Relaxed structures: Fm-3m LiF(100) on I23 Bi12SiO20(110)

9 cells of LiF(100) on 1 of Bi12SiO20(110), with [011] along [1-1-1]; the film is strained by +3.6% and −2.3% in the plane and −0.3% along its normal. The learned potential PET-MAD placed the film on the substrate, for up to three pairs of terminations. DFT then relaxed up to 6 Å on each side of the interface, with the rest of the substrate held and the rest of the film rigid, and the same atoms of each slab alone.

The interface (36 Bi, 81 F, 81 Li, 60 O and 3 Si atoms), relaxed in r2SCAN+rVV10:
261
Lattice="8.7209 0 0 -2.907 8.2222 0 0 0 51.84" pbc="T T F"
Bi 3.47 3.193 6.582
O 1.594 1.888 6.875
O 2.06 4.567 7.181
O 1.916 7.924 7.265
O -1.049 3.575 7.399
Bi 2.667 0.115 7.732
Bi 6.585 5.397 7.777
O 4.858 4.258 7.926
O 3.645 1.928 8.372
Bi 0.708 3.273 8.388
Bi 2.714 6.467 8.503
O 5.262 7.287 8.64
Bi 5.87 1.79 8.866
O 0.634 5.914 9.024
O 1.657 0.064 9.793
O 8.099 1.466 9.902
O 6.916 5.017 9.862
Si 5.796 8.161 9.895
O 2.391 8.221 9.962
O 5.286 2.652 10.736
Bi 5.056 4.82 11.031
Bi -0.099 6.056 10.957
Bi 2.805 1.995 11.264
O 5.399 7.436 11.315
O 0.613 4.079 11.531
O 2.278 6.166 11.779
Bi 2.863 8.155 12.074
Bi -0.752 2.686 12.28
O 3.639 0.459 12.428
O 6.441 4.747 12.616
O 1.147 1.623 12.719
O 3.534 3.505 12.667
Bi -1.986 7.75 13.421
Bi 2.155 4.822 13.518
O 4.054 5.734 14.22
O 7.941 0.389 14.272
O -0.579 3.543 14.323
O 2.127 7.695 14.512
Bi 5.69 4.297 14.659
Bi 3.827 1.306 14.865
O 2.127 0.138 15.185
O 6.546 6.062 15.373
O 2.357 3.333 15.683
Bi 3.828 7.388 15.683
Bi -0.044 2.27 15.889
Bi -0.044 6.019 16.006
O 6.546 1.701 16.168
O 4.054 0.866 17.03
O -0.535 4.111 17.03
Si 2.907 4.111 17.03
O 4.557 4.111 17.03
O 2.357 5.667 17.03
O -0.579 6.739 17.892
Bi 5.69 1.965 18.054
Bi 2.155 0.715 18.17
O 2.357 3.333 18.377
Bi 5.69 6.071 18.377
O 3.534 8.193 18.686
O -0.579 2.051 18.875
Bi -0.044 4.044 19.195
Bi 2.155 6.797 19.401
O 6.546 4.57 19.548
O 3.534 0.635 19.736
O 4.054 5.734 19.84
O -2.28 7.616 19.787
Bi 3.828 3.639 20.541
Bi 7.969 0.711 20.639
O 1.147 1.623 21.34
O 2.127 4.5 21.393
O 2.328 7.654 21.444
O -0.78 3.584 21.632
Bi 2.783 0.186 21.779
Bi 6.734 5.417 21.986
O 5.057 4.201 22.286
O 3.637 1.936 22.541
O 5.25 7.527 22.743
Bi 0.942 3.297 22.793
Bi 2.839 6.364 23.023
Bi 5.742 1.93 23.098
O 0.707 5.888 23.282
O 6.929 5.017 24.109
O -0.503 1.54 24.242
O -1.296 8.117 24.19
O 2.409 8.213 24.19
Si 5.776 8.159 24.16
O 5.434 2.578 25.049
Bi -0.272 6.122 25.152
O 5.134 7.372 25.423
O 0.529 3.988 25.495
Bi 5.208 4.709 25.582
Bi 2.861 1.696 25.675
O 2.407 5.998 25.917
Bi -0.775 2.51 26.299
Bi 2.917 7.984 26.258
O 3.748 0.196 26.749
O 3.602 3.48 26.86
O 6.821 4.463 26.878
O 1.24 2.032 27.113
Bi 1.809 4.408 27.295
Li 6.757 4.58 28.871
Li 1.066 1.732 29.122
F -0.466 3.184 29.242
F 8.269 0.454 29.35
Li 3.942 1.83 29.329
F 5.399 5.943 29.347
F 2.589 5.97 29.274
F 5.424 0.456 29.352
F 5.398 3.175 29.411
F -0.394 5.952 29.365
Li -1.866 7.305 29.412
Li 0.968 7.395 29.359
F 2.473 0.468 29.451
Li 6.816 1.836 29.517
F 2.454 3.264 29.489
Li 4.065 4.539 29.505
Li 4.002 7.315 29.495
Li 0.732 4.524 29.726
Li 2.468 0.493 31.364
Li 5.369 0.456 31.377
Li 8.328 0.471 31.373
F 0.997 1.849 31.403
F 3.947 1.831 31.384
F 6.85 1.82 31.405
Li 2.477 3.168 31.41
Li 5.417 3.212 31.377
F 3.951 4.586 31.4
F 6.869 4.562 31.432
Li 5.446 5.914 31.372
Li -0.478 5.967 31.41
Li 2.5 5.952 31.399
F -1.884 7.312 31.382
F 1.049 7.297 31.36
F 3.947 7.308 31.389
Li -0.475 3.168 31.457
F 1.005 4.582 31.467
F 2.486 0.461 33.364
F 5.39 0.455 33.37
F 8.299 0.457 33.377
Li 1.028 1.828 33.377
Li 3.942 1.83 33.37
Li 6.836 1.818 33.39
F -0.428 3.194 33.4
F 2.488 3.2 33.378
F 5.391 3.196 33.379
Li 1.026 4.575 33.401
Li 3.945 4.571 33.378
Li 6.841 4.571 33.384
F 2.49 5.944 33.375
F 5.396 5.942 33.377
F -0.424 5.955 33.386
Li -1.881 7.317 33.383
Li 1.029 7.314 33.369
Li 3.947 7.309 33.37
Li 2.486 0.459 35.359
Li 5.393 0.459 35.359
Li 8.3 0.459 35.359
F 1.032 1.829 35.359
F 3.939 1.829 35.359
F 6.846 1.829 35.359
Li -0.421 3.2 35.359
Li 2.486 3.2 35.359
Li 5.393 3.2 35.359
F 1.032 4.57 35.359
F 3.939 4.57 35.359
F 6.846 4.57 35.359
Li -0.421 5.94 35.359
Li 2.486 5.94 35.359
Li 5.393 5.94 35.359
F -1.875 7.311 35.359
F 1.032 7.311 35.359
F 3.939 7.311 35.359
F 2.486 0.459 37.336
F 5.393 0.459 37.336
F 8.3 0.459 37.336
Li 1.032 1.829 37.336
Li 3.939 1.829 37.336
Li 6.846 1.829 37.336
F -0.421 3.2 37.336
F 2.486 3.2 37.336
F 5.393 3.2 37.336
Li 1.032 4.57 37.336
Li 3.939 4.57 37.336
Li 6.846 4.57 37.336
F -0.421 5.94 37.336
F 2.486 5.94 37.336
F 5.393 5.94 37.336
Li -1.875 7.311 37.336
Li 1.032 7.311 37.336
Li 3.939 7.311 37.336
Li 2.486 0.459 39.313
Li 5.393 0.459 39.313
Li 8.3 0.459 39.313
F 1.032 1.829 39.313
F 3.939 1.829 39.313
F 6.846 1.829 39.313
Li -0.421 3.2 39.313
Li 2.486 3.2 39.313
Li 5.393 3.2 39.313
F 1.032 4.57 39.313
F 3.939 4.57 39.313
F 6.846 4.57 39.313
Li -0.421 5.94 39.313
Li 2.486 5.94 39.313
Li 5.393 5.94 39.313
F -1.875 7.311 39.313
F 1.032 7.311 39.313
F 3.939 7.311 39.313
F 2.486 0.459 41.289
F 5.393 0.459 41.289
F 8.3 0.459 41.289
Li 1.032 1.829 41.289
Li 3.939 1.829 41.289
Li 6.846 1.829 41.289
F -0.421 3.2 41.289
F 2.486 3.2 41.289
F 5.393 3.2 41.289
Li 1.032 4.57 41.289
Li 3.939 4.57 41.289
Li 6.846 4.57 41.289
F -0.421 5.94 41.289
F 2.486 5.94 41.289
F 5.393 5.94 41.289
Li -1.875 7.311 41.289
Li 1.032 7.311 41.289
Li 3.939 7.311 41.289
Li 2.486 0.465 43.279
Li 5.393 0.465 43.279
Li 8.3 0.465 43.279
F 1.031 1.832 43.269
F 3.938 1.832 43.269
F 6.845 1.832 43.269
Li -0.421 3.205 43.279
Li 2.486 3.205 43.279
Li 5.393 3.205 43.279
F 1.031 4.572 43.269
F 3.938 4.572 43.269
F 6.845 4.572 43.269
Li -0.421 5.946 43.279
Li 2.486 5.946 43.279
Li 5.393 5.946 43.279
F -1.875 7.313 43.269
F 1.031 7.313 43.269
F 3.938 7.313 43.269
Li 1.03 1.831 45.205
Li 3.937 1.831 45.205
Li 6.844 1.831 45.205
Li 1.03 4.572 45.205
Li 3.937 4.572 45.205
Li 6.844 4.572 45.205
Li -1.877 7.312 45.205
Li 1.03 7.312 45.205
Li 3.937 7.312 45.205
F 2.485 0.462 45.286
F 5.392 0.462 45.286
F 8.299 0.462 45.286
F -0.422 3.203 45.286
F 2.485 3.203 45.286
F 5.392 3.203 45.286
F -0.422 5.944 45.286
F 2.485 5.944 45.286
F 5.392 5.944 45.286

The strained slab of Fm-3m LiF(100) alone (81 F and 81 Li atoms), relaxed in r2SCAN+rVV10:
162
Lattice="8.7209 0 0 -2.907 8.2222 0 0 0 30.24" pbc="T T F"
F 2.492 0.453 7.185
F 5.399 0.454 7.185
F 8.306 0.453 7.185
Li 1.037 1.822 7.244
Li 3.944 1.821 7.244
Li 6.851 1.822 7.244
F -0.414 3.193 7.185
F 2.493 3.194 7.185
F 5.399 3.194 7.185
Li 1.037 4.562 7.244
Li 3.945 4.562 7.244
Li 6.85 4.563 7.244
F -0.415 5.934 7.185
F 2.492 5.935 7.185
F 5.4 5.934 7.185
Li -1.871 7.304 7.244
Li 1.036 7.303 7.244
Li 3.942 7.304 7.244
Li 2.489 0.453 9.179
Li 5.396 0.453 9.176
Li 8.304 0.453 9.175
F 1.039 1.824 9.188
F 3.946 1.824 9.188
F 6.853 1.824 9.188
Li -0.419 3.193 9.175
Li 2.49 3.194 9.176
Li 5.395 3.193 9.176
F 1.039 4.564 9.187
F 3.946 4.564 9.187
F 6.853 4.564 9.187
Li -0.417 5.934 9.174
Li 2.49 5.935 9.175
Li 5.398 5.934 9.175
F -1.868 7.305 9.188
F 1.039 7.305 9.188
F 3.945 7.305 9.188
F 2.492 0.454 11.165
F 5.398 0.454 11.165
F 8.306 0.454 11.165
Li 1.035 1.824 11.165
Li 3.943 1.824 11.166
Li 6.849 1.823 11.166
F -0.415 3.195 11.165
F 2.492 3.195 11.165
F 5.398 3.194 11.165
Li 1.037 4.565 11.166
Li 3.943 4.565 11.166
Li 6.851 4.564 11.166
F -0.415 5.935 11.165
F 2.492 5.935 11.165
F 5.398 5.935 11.165
Li -1.872 7.305 11.166
Li 1.036 7.305 11.166
Li 3.942 7.304 11.165
Li 2.49 0.454 13.145
Li 5.397 0.454 13.145
Li 8.304 0.454 13.145
F 1.037 1.825 13.145
F 3.944 1.825 13.145
F 6.851 1.825 13.145
Li -0.416 3.195 13.145
Li 2.49 3.195 13.145
Li 5.397 3.195 13.145
F 1.037 4.565 13.145
F 3.944 4.565 13.145
F 6.851 4.565 13.145
Li -0.417 5.936 13.145
Li 2.49 5.936 13.145
Li 5.397 5.936 13.145
F -1.87 7.306 13.145
F 1.037 7.306 13.145
F 3.944 7.306 13.145
F 2.49 0.454 15.122
F 5.397 0.454 15.122
F 8.304 0.454 15.122
Li 1.037 1.825 15.122
Li 3.944 1.825 15.122
Li 6.851 1.825 15.122
F -0.416 3.195 15.122
F 2.49 3.195 15.122
F 5.397 3.195 15.122
Li 1.037 4.565 15.122
Li 3.944 4.565 15.122
Li 6.851 4.565 15.122
F -0.417 5.936 15.122
F 2.49 5.936 15.122
F 5.397 5.936 15.122
Li -1.87 7.306 15.122
Li 1.037 7.306 15.122
Li 3.944 7.306 15.122
Li 2.49 0.454 17.099
Li 5.397 0.454 17.099
Li 8.304 0.454 17.099
F 1.037 1.825 17.099
F 3.944 1.825 17.099
F 6.851 1.825 17.099
Li -0.416 3.195 17.099
Li 2.49 3.195 17.099
Li 5.397 3.195 17.099
F 1.037 4.565 17.099
F 3.944 4.565 17.099
F 6.851 4.565 17.099
Li -0.417 5.936 17.099
Li 2.49 5.936 17.099
Li 5.397 5.936 17.099
F -1.87 7.306 17.099
F 1.037 7.306 17.099
F 3.944 7.306 17.099
F 2.49 0.454 19.076
F 5.397 0.454 19.076
F 8.304 0.454 19.076
Li 1.037 1.825 19.076
Li 3.944 1.825 19.076
Li 6.851 1.825 19.076
F -0.416 3.195 19.076
F 2.49 3.195 19.076
F 5.397 3.195 19.076
Li 1.037 4.565 19.076
Li 3.944 4.565 19.076
Li 6.851 4.565 19.076
F -0.417 5.936 19.076
F 2.49 5.936 19.076
F 5.397 5.936 19.076
Li -1.87 7.306 19.076
Li 1.037 7.306 19.076
Li 3.944 7.306 19.076
Li 2.491 0.46 21.065
Li 5.398 0.46 21.065
Li 8.305 0.46 21.065
F 1.036 1.827 21.055
F 3.943 1.827 21.055
F 6.85 1.827 21.055
Li -0.416 3.201 21.065
Li 2.491 3.201 21.065
Li 5.398 3.201 21.065
F 1.036 4.568 21.055
F 3.943 4.568 21.055
F 6.85 4.568 21.055
Li -0.416 5.941 21.065
Li 2.491 5.941 21.065
Li 5.398 5.941 21.065
F -1.871 7.308 21.055
F 1.036 7.308 21.055
F 3.943 7.308 21.055
Li 1.035 1.826 22.992
Li 3.942 1.826 22.992
Li 6.849 1.826 22.992
Li 1.035 4.567 22.992
Li 3.942 4.567 22.992
Li 6.849 4.567 22.992
Li -1.872 7.308 22.992
Li 1.035 7.308 22.992
Li 3.942 7.308 22.992
F 2.49 0.458 23.073
F 5.397 0.458 23.073
F 8.304 0.458 23.073
F -0.417 3.199 23.073
F 2.49 3.199 23.073
F 5.397 3.199 23.073
F -0.417 5.939 23.073
F 2.49 5.939 23.073
F 5.397 5.939 23.073
